Relaxed structures from a DFT study of these cases:
- an O vacancy with added 2 H near the interface of HfO2/SiO2 on Si0.75Ge0.25(001) strained to Si
- an O vacancy near the interface of HfO2/SiO2 on Si0.75Ge0.25(001) strained to Si

They can include metastable forms and reference structures, such as a clean host or a free molecule. Learned potentials proposed many of the starting structures, and made any amorphous part.

A periodic cell (Ge22H6Hf33O129Si100, charge +2), relaxed in r2SCAN:
290
Lattice="10.8885 0 0 0 10.8885 0 1.0626 -0.3853 38.1647" pbc="T T T"
O 2.846 2.774 0.125
Si 4.052 3.873 0.196
O 8.321 8.142 0.172
Si 9.482 9.279 0.172
Si 4.082 9.399 0.246
Si 1.592 1.759 0.305
Si 2.005 7.057 0.257
Si 7.509 1.807 0.449
Si 7.214 6.98 0.376
Si 9.156 3.58 0.452
Ge 2.836 0.06 1.538
Si 0.257 8.148 1.487
Si 8.52 0.064 1.625
Si 5.69 2.784 1.596
Si 3.071 5.514 1.632
Ge 5.595 8.19 1.625
Ge 8.316 5.385 1.731
Ge 0.063 2.765 1.768
Si 4.305 1.384 2.909
Si 9.821 6.796 2.929
Ge 7.026 9.623 2.944
Ge 1.563 4.218 2.973
Si 1.524 9.528 2.954
Si 6.921 4.095 3.122
Si 4.335 6.816 3.091
Si 9.764 1.301 3.165
Ge 8.411 8.164 4.346
Si 5.618 0.049 4.374
Ge 2.94 2.741 4.359
Si 8.347 2.721 4.429
Si 0.197 5.508 4.436
Si 2.914 8.209 4.365
Si 0.263 -0.039 4.46
Si 5.651 5.479 4.501
Si 6.98 1.371 5.744
Si 1.571 6.855 5.738
Si 1.59 1.371 5.788
Si 4.268 4.112 5.771
Si 9.734 4.099 5.772
Si 7.04 6.833 5.802
Si 9.749 9.525 5.758
Si 4.287 9.555 5.756
Ge 8.36 0.003 7.145
Si 2.967 0.047 7.164
Si 0.215 2.736 7.157
Ge 5.615 2.72 7.156
Ge 2.91 5.482 7.166
Si 8.401 5.475 7.166
Si 5.662 8.198 7.159
Ge 11.072 8.152 7.175
Si 9.742 1.375 8.517
Si 1.549 4.102 8.541
Ge 7.003 4.121 8.538
Si 4.326 6.822 8.533
Ge 1.574 9.573 8.534
Si 4.29 1.371 8.583
Si 9.712 6.803 8.58
Si 7.009 9.533 8.553
Si 5.688 0.022 9.933
Si 11.037 0.004 9.926
Si 2.951 2.794 9.912
Si 11.085 5.446 9.927
Si 8.362 8.188 9.947
Ge 8.363 2.695 9.97
Si 5.631 5.465 9.96
Ge 2.966 8.178 9.962
Si 1.559 1.393 11.137
Si 9.713 4.119 11.279
Si 1.536 6.807 11.289
Si 6.993 6.827 11.281
Si 4.384 9.552 11.291
Si 6.997 1.326 11.393
Si 4.309 4.109 11.371
Si 9.691 9.545 11.358
Ge 2.971 0.109 12.535
Ge 11.059 2.655 12.574
Si 2.933 5.544 12.676
Ge 8.364 5.497 12.707
Si 11.101 8.179 12.682
Si 8.323 -0.038 12.819
Si 5.689 2.727 12.775
Ge 5.692 8.171 12.769
Ge 1.561 4.076 13.896
Si 1.647 9.588 13.87
Si 4.299 1.336 14.096
Si 9.754 1.313 14.071
Si 7.038 4.123 14.141
Si 4.188 6.925 14.147
Si 9.762 6.863 14.096
Ge 7.031 9.492 14.369
H 4.319 4.111 14.99
Si 0.527 0.154 15.309
Si 2.628 2.497 15.271
Si 5.27 5.21 15.29
Si 10.934 5.217 15.269
Si 8.72 2.968 15.361
Si 3.241 8.77 15.383
Si 5.059 10.416 15.424
O 1.552 1.352 15.715
Si 8.275 7.819 15.666
O 9.833 4.1 15.802
H 7.224 6.78 15.817
H 0.822 5.827 16.366
O 2.996 3.258 16.639
O 8.164 2.196 16.675
O 11.165 10.213 16.692
H 5.316 -0.05 16.828
O 2.448 8.639 16.829
O 5.261 5.535 16.892
O 8.886 8.079 17.165
Si 1.26 9.369 17.707
O 6.447 3.551 18.016
Si 7.834 2.724 18.187
Si 2.577 3.405 18.196
O 10.032 5.916 18.156
O 1.05 3.99 18.269
Si 5.339 4.7 18.287
Si 9.779 7.498 18.41
O 11.209 8.262 18.41
O 9.203 3.486 18.648
O 3.826 4.301 18.752
Si 10.481 4.502 18.847
O 1.969 10.314 18.798
O 2.709 1.954 18.857
O 7.418 1.51 19.133
O 5.987 5.589 19.461
Si 2.062 0.764 19.729
O 8.985 7.726 19.817
O 11.438 1.263 20.057
O 6.649 10.067 20.142
Si 7.512 0.542 20.423
O 10.699 4.757 20.406
O 9.111 0.261 20.583
Si 6.389 5.189 20.989
O 2.908 0.519 21.067
Si 10.369 1.025 21.225
O 7.825 4.515 21.246
Si 9.183 7.989 21.417
Hf 5.986 8.802 21.491
O 5.269 4.155 21.58
O 6.385 6.661 21.685
O 10.366 8.948 21.735
O 7.062 1.205 21.814
O 3.235 5.741 21.824
Hf 9.698 4.454 22.027
O 4.139 8.214 22.036
O 10.018 2.414 22.06
O 7.848 8.58 22.235
O 2.851 3.118 22.321
O 9.307 6.578 22.261
O 1.539 7.687 22.31
Si 3.878 4.351 22.352
O 11.014 0.269 22.505
Si 3.002 7.171 22.531
O 5.368 10.277 22.745
Hf 3.145 1.017 22.976
O 11.286 4.808 23.313
Hf 0.683 9.22 23.29
Hf 7.57 6.638 23.518
O 2.57 9.936 23.466
Hf 6.569 0.84 23.708
O 4.899 1.955 23.756
O 1.577 1.8 23.896
O 3.83 4.586 24.009
O 6.461 5 23.977
Hf 10.422 1.525 24.129
O 8.851 4.854 24.117
O 8.397 1.974 24.168
O 3.337 7.193 24.206
O 5.867 7.61 24.209
Hf 1.837 3.816 24.338
Hf 4.425 9.182 24.297
O 11.455 7.813 24.822
Hf 10.423 6.021 24.904
O 10.625 10.586 24.898
O 8.729 7.447 24.96
Hf 5.026 5.909 25.142
O 6.21 10.135 25.055
O 3.706 0.329 25.215
Hf 7.491 3.595 25.175
O 10.988 3.065 25.419
O 1.372 5.465 25.635
O 6.574 1.657 25.716
Hf 4.534 2.191 25.89
O 2.706 2.998 26.061
O 5.577 4.001 26.089
Hf 2.146 7.304 26.17
O 3.705 8.76 26.195
O 6.694 6.254 26.479
O 3.751 6.011 26.67
O 8.591 9.754 26.688
O 9.779 5.975 26.776
Hf 6.807 -0.264 26.92
Hf 10.508 10.406 26.948
O 1.442 0.763 27.011
Hf 8.286 7.574 26.95
O 1.267 9.105 27.029
O 7.985 3.739 27.069
Hf 3.005 10.462 27.063
O 9.912 1.439 27.187
Hf 0.925 2.702 27.312
O 4.677 0.872 27.516
O 6.487 8.791 27.716
Hf 6.497 4.9 28.048
O 1.929 6.885 28.232
O 9.961 7.926 28.186
O 7.255 1.11 28.356
O 10.377 3.893 28.368
Hf 8.863 2.476 28.531
O 2.228 3.772 28.481
O 4.891 3.643 28.606
Hf 3.364 5.455 28.645
O 8.009 6.152 28.712
Hf 9.941 5.835 28.906
O 5.21 6.366 29.009
O 2.756 9.7 29.021
O 10.606 10.317 29.035
Hf 0.822 8.495 29.13
Hf 5.585 1.86 29.352
O 0.911 1.847 29.512
Hf 5.758 8.303 29.542
O 7.282 3.448 29.561
O 5.393 10.452 29.812
O 3.72 1.483 30.064
O 11.053 6.921 30.281
O 9.259 1.861 30.436
Hf 2.347 2.946 30.352
O 2.895 5.096 30.54
O 7.375 8.184 30.526
Hf 10.885 0.472 30.738
Hf 3.592 10.336 30.668
O 9.519 4.645 30.9
O 4.39 8.442 31.048
O 0.915 9.344 31.043
O 5.844 2.475 31.397
Hf 7.914 3.219 31.54
O 1.937 0.838 31.766
O 1.044 3.671 31.809
Si 10.564 4.485 32.108
Si 7.697 8.391 32.092
O 3.49 3.361 32.231
O 7.064 4.906 32.231
Hf 11.147 7.845 32.273
O 9.87 0.071 32.438
O 2.376 7.194 32.42
O 9.156 7.833 32.38
O 7.441 9.939 32.466
Hf 2.497 5.166 32.596
Si 4.82 2.58 32.661
O 7.798 1.696 32.81
O 11.216 5.793 32.784
O 6.485 7.574 32.911
O 3.21 9.82 32.864
Si 8.395 0.228 33.068
Si 2.742 0.456 33.144
O 4.251 1.109 33.074
O 4.71 5.922 33.098
Hf 4.045 7.933 33.096
O 9.75 3.564 33.216
Si 6.358 5.921 33.231
O 5.431 3.308 33.997
O 11.205 8.696 34.084
O 1.919 0.761 34.471
O 2.415 5.162 34.576
O 8.252 0.037 34.701
O 7.172 5.823 34.655
Si 9.968 3.415 34.861
O 3.409 7.586 34.979
O 11.494 2.872 35.227
O 8.79 2.486 35.441
O 9.628 4.89 35.428
O 9.256 7.452 35.416
O 3.479 2.531 35.513
Si 5.104 2.783 35.508
Si 10.76 8.113 35.499
Si 1.944 1.954 35.566
Si 8.482 6.04 35.587
Si 2.429 6.423 35.572
Si 7.795 1.22 35.688
O 6.184 1.557 35.68
O 11.82 6.963 35.916
O 5.437 3.783 36.773
O 10.804 9.202 36.757
O 1.844 1.27 37.049
O 2.849 5.842 37.056
O 7.87 5.97 37.108
O 8.106 0.744 37.207
H 5.796 9.589 37.209
H 10.752 3.669 37.329
O 4.033 7.908 37.975

A periodic cell (Ge22H6Hf33O129Si100, charge +1, net moment 1 μB), relaxed in r2SCAN:
290
Lattice="10.8885 0 0 0 10.8885 0 1.0626 -0.3853 38.1647" pbc="T T T"
O 2.777 2.748 0.086
O 8.238 8.122 0.132
Si 3.987 3.839 0.226
Si 9.412 9.247 0.203
Si 1.531 1.726 0.318
Si 1.925 7.025 0.294
Si 3.988 9.363 0.253
Si 7.14 6.957 0.39
Si 7.438 1.776 0.48
Si 9.07 3.544 0.47
Ge 2.751 0.027 1.52
Si 0.166 8.101 1.491
Si 8.44 0.024 1.627
Si 5.605 2.739 1.597
Si 2.998 5.478 1.634
Ge 5.503 8.149 1.596
Ge 10.877 2.721 1.745
Ge 8.226 5.357 1.715
Si 4.21 1.343 2.913
Si 9.722 6.755 2.94
Si 1.438 9.493 2.946
Ge 6.927 9.584 2.934
Ge 1.47 4.183 2.971
Si 6.835 4.062 3.113
Si 4.256 6.785 3.091
Si 9.685 1.267 3.159
Si 5.519 0.002 4.34
Ge 2.836 2.699 4.32
Ge 8.297 8.12 4.304
Si 2.821 8.169 4.343
Si 8.256 2.68 4.403
Si 10.996 5.47 4.406
Si 0.169 10.806 4.444
Si 5.563 5.441 4.485
Si 6.876 1.329 5.714
Si 4.159 4.07 5.736
Si 9.639 4.062 5.748
Si 1.467 6.819 5.718
Si 4.189 9.517 5.736
Si 9.631 9.476 5.72
Si 1.494 1.335 5.769
Si 6.945 6.799 5.793
Ge 8.246 -0.051 7.084
Si 2.864 0.006 7.128
Ge 5.5 2.676 7.091
Si 10.995 2.694 7.121
Ge 2.801 5.436 7.11
Si 8.307 5.433 7.133
Ge 10.946 8.103 7.114
Si 5.548 8.156 7.13
Si 4.183 1.342 8.544
Si 9.622 1.316 8.46
Si 1.443 4.067 8.504
Ge 6.88 4.078 8.48
Si 4.192 6.779 8.492
Ge 1.434 9.533 8.469
Si 6.896 9.498 8.521
Si 9.618 6.755 8.559
Si 5.57 -0.006 9.885
Si 10.921 -0.035 9.853
Ge 8.229 2.631 9.864
Si 2.83 2.75 9.867
Si 5.503 5.417 9.876
Si 10.996 5.404 9.904
Ge 2.794 8.124 9.871
Si 8.244 8.134 9.892
Si 1.43 1.348 11.097
Si 9.6 4.018 11.176
Si 6.849 6.771 11.21
Si 4.18 9.531 11.168
Si 4.185 4.08 11.313
Si 1.435 6.769 11.305
Si 9.585 9.501 11.284
Si 6.88 1.313 11.351
Ge 2.817 0.051 12.472
Ge 10.928 2.606 12.509
Ge 8.225 5.367 12.545
Ge 5.455 8.131 12.577
Si 8.224 -0.076 12.719
Si 5.529 2.699 12.72
Si 2.861 5.498 12.679
Si 10.957 8.151 12.654
Ge 1.438 4.024 13.854
Si 1.525 9.545 13.882
Si 9.672 1.219 14.037
Si 4.144 1.302 14.024
Si 9.504 6.8 13.951
Si 6.871 4.096 14.087
Ge 6.804 9.453 14.114
Si 4.146 6.868 14.151
Si 10.805 5.278 15.106
Si 2.537 2.48 15.231
Si 8.499 2.826 15.213
Si 7.699 7.557 15.21
Si 0.471 0.137 15.338
Si 5.968 5.934 15.315
Si 3.183 8.738 15.324
Si 4.956 10.394 15.313
O 1.456 1.372 15.787
O 9.673 4.069 15.791
H 0.576 5.833 16.3
O 3.066 3.3 16.529
H 5.292 -0.101 16.712
O 8.149 2.172 16.668
H 9.665 3.984 16.791
O 2.467 8.662 16.834
O 11.145 10.199 16.769
O 5.503 5.703 16.878
H 9.457 9.1 17.114
O 9.095 8.268 17.45
Si 1.369 9.45 17.75
O 6.581 3.646 18.045
Si 2.726 3.512 18.097
Si 7.936 2.785 18.164
O 1.201 4.114 18.246
Si 5.497 4.84 18.235
O 10.246 6.044 18.31
O 9.38 3.625 18.364
O 3.963 4.439 18.604
Si 10 7.613 18.633
O 0.53 8.4 18.658
O 2.127 10.488 18.718
O 2.852 2.111 18.86
Si 10.661 4.585 18.89
O 7.654 1.641 19.228
O 6.086 5.668 19.486
Si 2.209 0.897 19.7
O 9.152 7.725 20.013
O 0.686 1.367 20.061
O 6.818 10.132 20.177
Si 7.684 0.598 20.478
O 10.764 4.634 20.464
O 9.281 0.289 20.634
O 3.054 0.608 21.032
Si 6.469 5.226 21.006
O 7.906 4.534 21.243
Si 10.544 1.068 21.256
Hf 6.084 8.838 21.489
O 5.331 4.203 21.581
Si 9.259 8.01 21.597
O 6.484 6.681 21.733
O 3.283 5.777 21.835
O 7.207 1.244 21.863
O 4.243 8.226 22.017
O 10.367 9.032 21.96
O 10.114 2.418 22.123
Hf 9.745 4.451 22.107
O 2.914 3.153 22.317
O 1.626 7.761 22.301
O 7.89 8.587 22.344
Si 3.935 4.388 22.355
O 9.401 6.584 22.399
O 11.261 0.331 22.505
Si 3.082 7.219 22.533
O 5.492 10.279 22.762
Hf 3.213 1.064 22.964
O 11.35 4.825 23.35
Hf 0.811 9.27 23.367
O 2.714 9.976 23.462
Hf 7.608 6.65 23.598
Hf 6.656 0.855 23.741
O 4.965 1.95 23.766
O 1.687 1.847 23.958
O 3.893 4.611 24.014
O 6.517 4.997 24.005
Hf 10.523 1.554 24.162
O 8.488 1.982 24.22
O 8.91 4.847 24.171
O 3.403 7.231 24.21
O 5.923 7.615 24.279
Hf 4.513 9.213 24.338
Hf 1.913 3.854 24.387
Hf 10.479 6.051 24.934
O 11.538 7.835 24.854
O 10.714 10.61 24.912
O 8.793 7.465 25.015
O 6.287 10.152 25.085
Hf 7.549 3.598 25.223
Hf 5.078 5.909 25.179
O 3.779 0.338 25.269
O 11.056 3.08 25.452
O 6.632 1.671 25.738
O 1.43 5.491 25.666
Hf 4.587 2.189 25.923
O 2.778 3.031 26.103
O 5.63 4.005 26.116
Hf 2.213 7.322 26.213
O 3.767 8.777 26.226
O 6.759 6.25 26.5
O 3.805 6.021 26.695
O 8.656 9.769 26.718
O 9.847 5.988 26.807
Hf 6.874 -0.254 26.961
O 1.506 0.775 27.028
Hf 8.342 7.583 27.001
Hf 10.57 10.423 26.982
O 8.041 3.749 27.108
O 1.326 9.118 27.062
Hf 3.065 10.473 27.112
O 9.966 1.452 27.211
Hf 0.979 2.711 27.355
O 4.74 0.888 27.552
O 6.541 8.803 27.742
Hf 6.55 4.907 28.084
O 10.01 7.934 28.225
O 1.999 6.905 28.265
O 7.311 1.121 28.386
O 10.43 3.902 28.392
O 2.275 3.781 28.51
Hf 8.921 2.482 28.574
O 4.939 3.661 28.629
Hf 3.42 5.455 28.685
O 8.06 6.163 28.736
Hf 9.992 5.836 28.948
O 5.261 6.376 29.028
O 2.801 9.719 29.067
O 10.655 10.328 29.05
Hf 0.869 8.499 29.172
Hf 5.631 1.875 29.386
O 0.944 1.852 29.518
O 7.326 3.451 29.585
Hf 5.784 8.317 29.57
O 5.448 10.473 29.841
O 3.757 1.499 30.071
O 11.112 6.912 30.3
Hf 2.373 2.948 30.383
O 9.307 1.872 30.466
O 7.399 8.17 30.538
O 2.936 5.095 30.563
Hf 3.652 10.359 30.711
Hf 10.919 0.473 30.771
O 9.545 4.662 30.903
O 4.424 8.457 31.07
O 0.912 9.346 31.074
O 5.859 2.498 31.415
Hf 7.94 3.228 31.58
O 1.961 0.842 31.765
O 1.055 3.676 31.819
Si 10.578 4.491 32.125
Si 7.713 8.373 32.11
O 7.065 4.914 32.222
O 3.494 3.353 32.251
Hf 11.162 7.849 32.322
O 2.389 7.198 32.433
O 9.171 7.806 32.38
O 9.884 0.071 32.45
O 7.465 9.924 32.465
Hf 2.513 5.167 32.629
Si 4.832 2.582 32.683
O 7.801 1.677 32.795
O 11.231 5.793 32.806
O 6.493 7.568 32.921
O 3.213 9.817 32.875
O 4.268 1.091 33.044
Si 8.405 0.217 33.082
O 4.709 5.921 33.097
Hf 4.048 7.93 33.14
Si 2.75 0.456 33.158
O 9.734 3.567 33.207
Si 6.358 5.914 33.24
O 5.428 3.307 34.017
O 11.18 8.71 34.108
O 1.903 0.757 34.459
O 2.423 5.153 34.587
O 8.241 0.028 34.703
O 7.161 5.801 34.653
Si 9.947 3.405 34.872
O 3.4 7.564 34.992
O 11.476 2.862 35.201
O 8.755 2.475 35.41
O 9.612 4.883 35.416
O 9.231 7.437 35.397
O 3.457 2.514 35.481
Si 5.083 2.771 35.533
Si 10.728 8.11 35.526
Si 1.922 1.941 35.576
Si 8.461 6.027 35.606
Si 2.41 6.406 35.604
Si 7.77 1.206 35.7
O 6.158 1.535 35.66
O 11.794 6.948 35.883
O 5.403 3.758 36.794
O 10.768 9.179 36.78
O 1.804 1.244 37.033
O 2.792 5.808 37.073
O 7.828 5.943 37.1
O 8.076 0.73 37.205
H 5.698 9.549 37.208
H 10.639 3.593 37.32
O 3.923 7.887 37.965

A periodic cell (Ge22H6Hf33O129Si100, charge +2), relaxed in r2SCAN:
290
Lattice="10.8885 0 0 0 10.8885 0 1.0626 -0.3853 38.1647" pbc="T T T"
O 2.819 2.771 0.093
O 8.284 8.141 0.143
Si 4.029 3.863 0.219
Si 9.455 9.27 0.201
Si 1.571 1.75 0.318
Si 1.974 7.053 0.291
Si 4.041 9.39 0.266
Si 7.184 6.979 0.394
Si 7.482 1.802 0.48
Si 9.118 3.572 0.476
Ge 2.8 0.057 1.53
Si 0.217 8.132 1.496
Si 8.491 0.051 1.63
Si 5.653 2.77 1.601
Si 3.049 5.505 1.635
Ge 5.558 8.177 1.612
Ge 8.276 5.386 1.726
Ge 10.927 2.751 1.753
Si 4.264 1.373 2.924
Ge 1.526 4.21 2.98
Si 9.777 6.786 2.953
Si 1.491 9.522 2.957
Ge 6.986 9.612 2.95
Si 6.887 4.09 3.125
Si 4.309 6.81 3.1
Si 9.738 1.295 3.166
Ge 2.895 2.732 4.337
Ge 8.363 8.155 4.329
Si 5.579 0.035 4.356
Si 8.313 2.711 4.414
Si 0.168 5.501 4.42
Si 2.879 8.199 4.355
Si 5.621 5.473 4.502
Si 0.228 10.841 4.455
Si 6.939 1.362 5.732
Si 1.531 6.85 5.735
Si 9.702 9.516 5.749
Si 1.554 1.367 5.788
Si 4.221 4.103 5.759
Si 9.7 4.091 5.764
Si 7.007 6.83 5.814
Si 4.25 9.546 5.752
Si 2.929 0.039 7.147
Ge 8.316 -0.005 7.111
Ge 5.568 2.711 7.115
Si 11.059 2.728 7.144
Ge 2.868 5.476 7.136
Ge 11.026 8.143 7.141
Si 8.375 5.465 7.155
Si 5.613 8.192 7.153
Si 9.694 1.358 8.501
Si 1.507 4.104 8.526
Ge 6.951 4.11 8.51
Si 4.266 6.813 8.526
Si 6.968 9.536 8.542
Ge 1.521 9.562 8.512
Si 4.252 1.373 8.564
Si 9.69 6.795 8.576
Si 5.648 0.033 9.91
Si 10.993 -0.008 9.888
Ge 8.301 2.679 9.915
Si 2.902 2.788 9.881
Si 5.58 5.452 9.915
Si 11.072 5.456 9.928
Ge 2.897 8.165 9.931
Si 8.316 8.171 9.911
Si 1.511 1.384 11.11
Si 9.667 4.097 11.216
Si 6.929 6.819 11.247
Si 4.302 9.572 11.237
Si 4.256 4.109 11.34
Si 1.518 6.805 11.344
Si 9.65 9.521 11.32
Si 6.947 1.343 11.39
Ge 2.908 0.1 12.494
Ge 11.003 2.659 12.499
Ge 8.289 5.439 12.618
Si 2.952 5.535 12.715
Ge 5.583 8.166 12.676
Si 11.037 8.186 12.694
Si 8.286 -0.061 12.759
Si 5.596 2.733 12.758
Ge 1.53 4.039 13.853
Si 1.599 9.599 13.88
Si 9.732 1.28 13.998
Si 4.234 1.319 14.07
Si 6.925 4.146 14.133
Si 9.64 6.816 14.056
Si 4.226 6.913 14.211
Ge 6.925 9.488 14.28
Si 2.604 2.497 15.238
Si 8.542 2.835 15.213
Si 10.912 5.234 15.168
Si 0.501 0.199 15.288
Si 6.005 5.939 15.433
Si 7.878 7.57 15.42
Si 3.193 8.762 15.371
Si 4.995 10.405 15.401
O 1.502 1.407 15.769
O 9.75 4.036 15.825
H 0.697 5.779 16.358
O 3.078 3.328 16.548
O 8.148 2.138 16.634
O 11.087 10.278 16.686
H 5.302 -0.063 16.8
H 9.734 3.904 16.815
O 2.377 8.671 16.83
O 5.432 5.683 16.946
O 8.553 7.889 17.284
H 7.957 8.54 17.692
Si 1.195 9.43 17.671
O 6.584 3.628 18.001
Si 7.901 2.712 18.143
Si 2.692 3.424 18.118
O 10.082 5.898 18.206
O 1.17 4.056 18.262
Si 5.458 4.765 18.279
O 11.077 8.32 18.317
O 9.37 3.481 18.406
Si 9.759 7.441 18.493
O 3.949 4.301 18.68
O 2.749 1.959 18.767
O 1.882 10.344 18.803
Si 10.613 4.491 18.893
O 7.523 1.552 19.157
O 6.057 5.618 19.497
Si 2.084 0.813 19.699
O 8.963 7.72 19.865
O 0.601 1.375 20.072
O 6.747 10.058 20.122
Si 7.591 0.542 20.436
O 10.728 4.686 20.446
O 9.195 0.273 20.57
O 2.953 0.559 21.02
Si 6.446 5.198 21.025
Si 10.435 1.053 21.241
O 7.877 4.493 21.226
Si 9.202 8.001 21.48
Hf 6.023 8.818 21.512
O 5.313 4.173 21.595
O 6.467 6.674 21.712
O 10.406 8.946 21.732
O 7.123 1.187 21.819
O 3.261 5.741 21.816
O 4.18 8.195 21.927
O 10.046 2.416 22.093
Hf 9.713 4.444 22.102
O 2.896 3.12 22.31
O 9.329 6.578 22.283
O 1.585 7.701 22.287
O 7.886 8.613 22.287
Si 3.911 4.36 22.357
O 11.083 0.274 22.498
Si 3.051 7.187 22.505
O 5.398 10.281 22.749
Hf 3.184 1.029 22.954
O 11.324 4.819 23.326
Hf 0.737 9.222 23.292
O 2.627 9.94 23.436
Hf 7.599 6.667 23.575
Hf 6.612 0.843 23.727
O 4.932 1.947 23.753
O 1.623 1.805 23.894
O 3.858 4.598 24.008
O 6.499 5.015 23.974
O 8.888 4.858 24.134
Hf 10.468 1.518 24.161
O 8.437 1.975 24.178
O 3.39 7.226 24.178
O 5.896 7.638 24.214
Hf 4.453 9.216 24.34
Hf 1.874 3.82 24.358
O 11.508 7.814 24.816
Hf 10.463 6.03 24.934
O 10.67 10.574 24.898
O 8.786 7.466 24.986
Hf 5.055 5.916 25.148
O 6.248 10.149 25.065
O 3.737 0.319 25.221
Hf 7.512 3.597 25.195
O 11.028 3.065 25.425
O 1.414 5.471 25.646
O 6.604 1.667 25.718
Hf 4.562 2.185 25.904
O 2.742 3 26.067
O 5.6 4.003 26.075
Hf 2.184 7.309 26.193
O 3.739 8.766 26.216
O 6.737 6.251 26.463
O 3.787 6.021 26.669
O 8.619 9.765 26.701
O 9.825 5.982 26.796
Hf 6.833 -0.263 26.95
O 1.472 0.765 27.006
Hf 8.321 7.584 26.983
O 1.298 9.105 27.04
Hf 10.537 10.408 26.97
O 8.016 3.747 27.073
Hf 3.028 10.464 27.098
O 9.938 1.443 27.183
Hf 0.955 2.703 27.343
O 4.711 0.869 27.517
O 6.519 8.788 27.723
Hf 6.531 4.908 28.06
O 1.974 6.896 28.24
O 9.986 7.936 28.204
O 7.285 1.12 28.362
O 10.406 3.898 28.372
O 2.263 3.773 28.485
Hf 8.895 2.477 28.551
O 4.927 3.648 28.593
Hf 3.398 5.453 28.665
O 8.036 6.167 28.713
Hf 9.969 5.833 28.94
O 5.245 6.367 29.006
O 2.776 9.719 29.044
O 10.636 10.324 29.037
Hf 0.848 8.497 29.156
Hf 5.615 1.875 29.373
O 0.934 1.852 29.499
O 7.315 3.459 29.563
Hf 5.777 8.308 29.561
O 5.429 10.464 29.812
O 3.745 1.496 30.053
O 11.093 6.914 30.282
O 9.292 1.871 30.441
Hf 2.363 2.949 30.37
O 2.925 5.091 30.543
O 7.393 8.179 30.532
Hf 3.635 10.353 30.692
Hf 10.91 0.474 30.758
O 9.543 4.662 30.893
O 4.411 8.454 31.051
O 0.909 9.347 31.057
O 5.855 2.499 31.396
Hf 7.935 3.232 31.565
O 1.955 0.847 31.754
O 1.054 3.677 31.808
Si 10.578 4.493 32.115
Si 7.713 8.383 32.104
O 3.498 3.359 32.235
O 7.069 4.916 32.224
Hf 11.163 7.853 32.316
O 9.882 0.08 32.439
O 2.393 7.198 32.422
O 9.172 7.818 32.372
O 7.464 9.933 32.464
Hf 2.517 5.17 32.623
Si 4.834 2.586 32.672
O 7.801 1.687 32.786
O 11.234 5.798 32.791
O 6.494 7.574 32.914
O 3.211 9.822 32.856
O 4.268 1.096 33.031
Si 8.405 0.227 33.078
Si 2.751 0.461 33.146
O 4.715 5.925 33.095
Hf 4.052 7.935 33.129
O 9.742 3.572 33.203
Si 6.366 5.92 33.241
O 5.437 3.307 34.004
O 11.194 8.712 34.1
O 1.918 0.768 34.457
O 2.429 5.168 34.583
O 8.253 0.043 34.701
O 7.173 5.817 34.655
Si 9.963 3.417 34.867
O 3.408 7.581 34.982
O 11.491 2.871 35.202
O 8.773 2.489 35.411
O 9.627 4.896 35.411
O 9.248 7.452 35.401
O 3.475 2.527 35.481
Si 5.101 2.782 35.527
Si 10.746 8.12 35.524
Si 1.94 1.952 35.574
Si 8.478 6.041 35.606
Si 2.425 6.421 35.601
Si 7.789 1.22 35.703
O 6.177 1.548 35.665
O 11.809 6.958 35.889
O 5.429 3.776 36.784
O 10.798 9.196 36.775
O 1.835 1.263 37.039
O 2.827 5.839 37.072
O 7.86 5.962 37.109
O 8.104 0.754 37.211
H 5.756 9.578 37.225
H 10.688 3.63 37.33
O 3.981 7.911 37.972
